Relaxed structures: P4/nmm BiOCl(001) on F-43m InAs(100)

5 cells of BiOCl(001) on 4 of InAs(100), with [2-10] along [01-1]; the film is strained by −1.1% and −1.1% in the plane and +1.8% along its normal. The learned potential PET-MAD placed the film on the substrate, for up to three pairs of terminations. DFT then relaxed up to 6 Å on each side of the interface, with the rest of the substrate held and the rest of the film rigid, and the same atoms of each slab alone.

The interface (32 As, 30 Bi, 30 Cl, 32 In and 30 O atoms), relaxed in r2SCAN+rVV10:
154
Lattice="0 8.6093 0 -8.6093 0 0 0 0 60.48" pbc="T T F"
In -4.298 4.301 7.701
In -8.603 8.605 7.701
As -6.111 0.003 7.826
As -2.489 0.003 7.826
As -6.793 4.307 7.826
As -1.806 4.308 7.826
In -6.456 2.156 9.427
In -2.152 2.154 9.426
In -6.457 6.458 9.426
In -2.151 6.461 9.427
As 0 2.145 10.962
As -4.304 2.159 10.963
As -4.305 6.45 10.962
As 0 6.464 10.963
In -4.305 0 12.472
In 0 0 12.472
In -4.305 4.305 12.472
In 0 4.305 12.472
As -6.457 0 13.994
As -2.152 0 13.994
As -6.457 4.305 13.994
As -2.152 4.305 13.994
In -6.457 2.152 15.516
In -2.152 2.152 15.516
In -6.457 6.457 15.516
In -2.152 6.457 15.516
As -4.305 2.152 17.038
As 0 2.152 17.038
As -4.305 6.457 17.038
As 0 6.457 17.038
In -4.305 0 18.559
In 0 0 18.559
In -4.305 4.305 18.559
In 0 4.305 18.559
As -6.457 0 20.081
As -2.152 0 20.081
As -6.457 4.305 20.081
As -2.152 4.305 20.081
In -6.457 2.152 21.603
In -2.152 2.152 21.603
In -6.457 6.457 21.603
In -2.152 6.457 21.603
As -4.305 2.152 23.125
As 0 2.152 23.125
As -4.305 6.457 23.125
As 0 6.457 23.125
In -4.305 0 24.647
In 0 0 24.647
In -4.305 4.305 24.647
In 0 4.305 24.647
As -6.451 0.017 26.161
As -2.161 0.012 26.172
As -6.462 4.287 26.161
As -2.144 4.293 26.173
In -6.459 2.151 27.729
In -2.156 2.152 27.739
In -6.455 6.457 27.663
In -2.151 6.458 27.693
As -4.318 6.135 29.286
As -8.59 6.779 29.284
As -8.608 1.783 29.352
As -4.313 2.52 29.355
In -4.357 0.018 29.578
In -8.56 4.285 29.569
Cl -5.626 0.341 32.556
Cl -2.175 2.104 32.621
Cl -7.332 3.879 32.561
Cl -3.865 5.522 32.691
Cl -0.491 7.298 32.691
Bi -8.222 1.242 33.977
Bi -4.74 2.972 33.976
Bi -1.325 4.696 34.01
Bi -6.481 6.411 33.994
Bi -3.027 8.126 34.01
O -6.481 2.107 35.236
O -1.314 0.391 35.265
O -3.9 1.247 35.257
O -0.452 2.966 35.257
O -3.038 3.823 35.266
O -5.619 4.683 35.251
O -8.195 5.55 35.267
O -2.176 6.41 35.282
O -4.767 7.272 35.267
O -7.342 8.141 35.251
Bi -5.625 0.395 36.516
Bi -2.176 2.106 36.531
Bi -7.336 3.818 36.515
Bi -3.908 5.551 36.533
Bi -0.444 7.272 36.532
Cl -8.203 1.246 37.87
Cl -4.759 2.968 37.87
Cl -1.315 4.689 37.87
Cl -6.481 6.411 37.87
Cl -3.037 8.133 37.87
Cl -5.62 0.387 40.099
Cl -2.176 2.109 40.099
Cl -7.341 3.831 40.099
Cl -3.898 5.553 40.099
Cl -0.454 7.275 40.099
Bi -8.206 1.248 41.452
Bi -4.762 2.97 41.452
Bi -1.318 4.692 41.452
Bi -6.484 6.414 41.452
Bi -3.04 8.136 41.452
O -1.319 0.386 42.727
O -3.901 1.247 42.727
O -6.484 2.108 42.727
O -0.457 2.969 42.727
O -3.041 3.83 42.727
O -5.623 4.691 42.727
O -8.206 5.552 42.727
O -2.179 6.413 42.727
O -4.763 7.274 42.727
O -7.345 8.135 42.727
Bi -5.62 0.388 44.001
Bi -2.176 2.109 44.001
Bi -7.342 3.831 44.001
Bi -3.898 5.553 44.001
Bi -0.454 7.275 44.001
Cl -8.203 1.246 45.355
Cl -4.759 2.968 45.355
Cl -1.315 4.689 45.355
Cl -6.481 6.411 45.355
Cl -3.037 8.133 45.355
Cl -5.62 0.387 47.584
Cl -2.176 2.109 47.584
Cl -7.341 3.831 47.584
Cl -3.898 5.553 47.584
Cl -0.454 7.275 47.584
Bi -8.208 1.253 48.941
Bi -4.764 2.975 48.941
Bi -1.321 4.697 48.941
Bi -6.486 6.418 48.941
Bi -3.043 8.14 48.941
O -1.32 0.389 50.207
O -3.902 1.25 50.208
O -6.485 2.111 50.207
O -0.459 2.972 50.208
O -3.042 3.833 50.207
O -5.624 4.694 50.208
O -8.207 5.554 50.207
O -2.181 6.416 50.208
O -4.763 7.276 50.207
O -7.346 8.138 50.208
Bi -5.624 0.389 51.478
Bi -2.181 2.111 51.478
Bi -7.346 3.832 51.478
Bi -3.902 5.554 51.478
Bi -0.459 7.276 51.478
Cl -8.204 1.25 52.874
Cl -4.761 2.971 52.874
Cl -1.317 4.693 52.874
Cl -6.482 6.415 52.874
Cl -3.039 8.137 52.874

The strained slab of P4/nmm BiOCl(001) alone (30 Bi, 30 Cl and 30 O atoms), relaxed in r2SCAN+rVV10:
90
Lattice="0 8.6093 0 -8.6093 0 0 0 0 33.6" pbc="T T F"
Cl -5.618 0.383 6.653
Cl -2.174 2.107 6.655
Cl -7.338 3.827 6.654
Cl -3.896 5.55 6.654
Cl -0.451 7.271 6.653
Bi -3.037 8.133 8.049
Bi -8.202 1.245 8.05
Bi -4.759 2.968 8.05
Bi -1.314 4.69 8.051
Bi -6.48 6.411 8.052
O -1.315 0.386 9.319
O -3.898 1.246 9.32
O -6.48 2.107 9.32
O -0.454 2.968 9.321
O -3.036 3.829 9.319
O -5.619 4.69 9.321
O -8.201 5.551 9.32
O -2.175 6.413 9.32
O -4.757 7.274 9.32
O -7.341 8.134 9.321
Bi -5.62 0.387 10.586
Bi -2.177 2.11 10.586
Bi -7.342 3.832 10.586
Bi -3.898 5.553 10.586
Bi -0.455 7.276 10.586
Cl -8.198 1.244 11.943
Cl -4.754 2.966 11.943
Cl -1.31 4.688 11.943
Cl -6.476 6.41 11.943
Cl -3.032 8.132 11.943
Cl -5.614 0.385 14.172
Cl -2.171 2.107 14.172
Cl -7.336 3.829 14.172
Cl -3.893 5.551 14.172
Cl -0.449 7.273 14.172
Bi -8.201 1.246 15.525
Bi -4.757 2.968 15.525
Bi -1.313 4.69 15.525
Bi -6.479 6.412 15.525
Bi -3.035 8.134 15.525
O -1.313 0.385 16.799
O -3.896 1.245 16.8
O -6.479 2.107 16.799
O -0.452 2.967 16.8
O -3.035 3.828 16.799
O -5.617 4.689 16.8
O -8.201 5.55 16.799
O -2.174 6.411 16.8
O -4.757 7.272 16.799
O -7.339 8.133 16.8
Bi -5.615 0.386 18.074
Bi -2.171 2.108 18.074
Bi -7.337 3.83 18.074
Bi -3.893 5.551 18.074
Bi -0.449 7.273 18.074
Cl -8.198 1.244 19.428
Cl -4.754 2.966 19.428
Cl -1.31 4.688 19.428
Cl -6.476 6.41 19.428
Cl -3.032 8.132 19.428
Cl -5.614 0.385 21.657
Cl -2.171 2.107 21.657
Cl -7.336 3.829 21.657
Cl -3.893 5.551 21.657
Cl -0.449 7.273 21.657
Bi -8.203 1.251 23.014
Bi -4.759 2.973 23.014
Bi -1.315 4.695 23.014
Bi -6.481 6.417 23.014
Bi -3.037 8.139 23.014
O -1.314 0.387 24.28
O -3.897 1.249 24.281
O -6.48 2.109 24.28
O -0.453 2.971 24.281
O -3.036 3.831 24.28
O -5.619 4.693 24.281
O -8.202 5.553 24.28
O -2.175 6.414 24.281
O -4.758 7.275 24.28
O -7.341 8.136 24.281
Bi -5.619 0.387 25.55
Bi -2.175 2.109 25.55
Bi -7.341 3.831 25.55
Bi -3.897 5.553 25.55
Bi -0.453 7.274 25.55
Cl -8.199 1.248 26.947
Cl -4.755 2.97 26.947
Cl -1.312 4.692 26.947
Cl -6.477 6.413 26.947
Cl -3.033 8.135 26.947

The interface (32 As, 30 Bi, 30 Cl, 32 In and 30 O atoms), relaxed in r2SCAN+rVV10:
154
Lattice="0 8.6093 0 -8.6093 0 0 0 0 60.48" pbc="T T F"
As -2.156 0.004 6.744
As -6.461 4.309 6.744
In -2.152 1.643 8.674
In -6.458 2.656 8.66
In -6.457 5.948 8.674
In -2.154 6.961 8.66
As -8.605 2.158 10.114
As -4.31 2.157 10.113
As -4.301 6.463 10.114
As -0.005 6.462 10.113
In -8.585 0.006 11.662
In -4.329 0.006 11.661
In -4.281 4.311 11.662
In -0.025 4.31 11.661
As -6.457 0 13.174
As -2.152 0 13.174
As -6.457 4.305 13.174
As -2.152 4.305 13.174
In -6.457 2.152 14.696
In -2.152 2.152 14.696
In -6.457 6.457 14.696
In -2.152 6.457 14.696
As -4.305 2.152 16.218
As 0 2.152 16.218
As -4.305 6.457 16.218
As 0 6.457 16.218
In -4.305 0 17.74
In 0 0 17.74
In -4.305 4.305 17.74
In 0 4.305 17.74
As -6.457 0 19.262
As -2.152 0 19.262
As -6.457 4.305 19.262
As -2.152 4.305 19.262
In -6.457 2.152 20.783
In -2.152 2.152 20.783
In -6.457 6.457 20.783
In -2.152 6.457 20.783
As -4.305 2.152 22.305
As 0 2.152 22.305
As -4.305 6.457 22.305
As 0 6.457 22.305
In -4.305 0 23.827
In 0 0 23.827
In -4.305 4.305 23.827
In 0 4.305 23.827
As -6.457 0 25.349
As -2.152 0 25.349
As -6.457 4.305 25.349
As -2.152 4.305 25.349
In -6.577 6.452 26.77
In -2.296 6.468 26.765
In -2.084 2.123 27.006
In -6.325 2.179 26.994
As -4.441 6.193 28.204
As -0.147 6.73 28.152
As -4.22 1.622 28.593
As -8.474 2.497 28.699
In -3.726 3.962 29.507
In -7.995 0.105 29.734
In -0.03 5.11 30.186
In -4.41 6.996 30.667
As -2.464 5.215 31.428
As -6.993 6.994 31.479
Cl -6.4 0.962 33.623
Cl -2.999 2.514 33.624
Cl -8.128 4.272 33.603
Cl -1.294 7.802 33.614
Cl -4.723 6.012 33.768
Bi -0.407 1.73 35.037
Bi -5.574 3.427 35.046
Bi -2.131 5.165 34.996
Bi -7.29 6.908 34.981
Bi -3.835 0.037 35.052
O -8.156 0.018 36.278
O -2.127 0.871 36.297
O -4.705 1.732 36.312
O -7.288 2.591 36.295
O -1.259 3.445 36.279
O -3.834 4.305 36.293
O -6.438 5.174 36.28
O -0.406 6.033 36.257
O -2.982 6.896 36.281
O -5.581 7.768 36.285
Bi -8.148 4.326 37.544
Bi -4.713 6.037 37.538
Bi -1.263 7.742 37.545
Bi -6.438 0.857 37.57
Bi -2.978 2.606 37.576
Cl -3.847 0.009 38.903
Cl -0.403 1.731 38.903
Cl -5.569 3.453 38.903
Cl -2.125 5.175 38.903
Cl -7.29 6.897 38.903
Cl -6.429 0.872 41.132
Cl -2.985 2.594 41.132
Cl -8.151 4.316 41.132
Cl -4.707 6.038 41.132
Cl -1.264 7.76 41.132
Bi -3.85 0.011 42.485
Bi -0.406 1.733 42.485
Bi -5.572 3.455 42.485
Bi -2.128 5.177 42.485
Bi -7.293 6.899 42.485
O -8.154 0.01 43.76
O -2.128 0.872 43.759
O -4.71 1.732 43.76
O -7.294 2.593 43.759
O -1.266 3.454 43.76
O -3.85 4.315 43.759
O -6.432 5.176 43.76
O -0.406 6.037 43.759
O -2.988 6.898 43.76
O -5.572 7.759 43.759
Bi -6.429 0.873 45.034
Bi -2.986 2.595 45.034
Bi -8.151 4.316 45.034
Bi -4.708 6.038 45.034
Bi -1.264 7.76 45.034
Cl -3.847 0.009 46.388
Cl -0.403 1.731 46.388
Cl -5.569 3.453 46.388
Cl -2.125 5.175 46.388
Cl -7.29 6.897 46.388
Cl -6.429 0.872 48.617
Cl -2.985 2.594 48.617
Cl -8.151 4.316 48.617
Cl -4.707 6.038 48.617
Cl -1.264 7.76 48.617
Bi -3.852 0.016 49.974
Bi -0.408 1.738 49.974
Bi -5.574 3.46 49.974
Bi -2.13 5.182 49.974
Bi -7.296 6.904 49.974
O -8.156 0.014 51.241
O -2.129 0.874 51.24
O -4.712 1.736 51.241
O -7.295 2.596 51.24
O -1.268 3.458 51.241
O -3.851 4.318 51.24
O -6.434 5.179 51.241
O -0.407 6.04 51.24
O -2.99 6.901 51.241
O -5.573 7.761 51.24
Bi -6.434 0.874 52.51
Bi -2.99 2.596 52.51
Bi -8.156 4.318 52.51
Bi -4.712 6.04 52.51
Bi -1.268 7.761 52.51
Cl -3.848 0.013 53.907
Cl -0.404 1.735 53.907
Cl -5.57 3.457 53.907
Cl -2.126 5.179 53.907
Cl -7.292 6.9 53.907
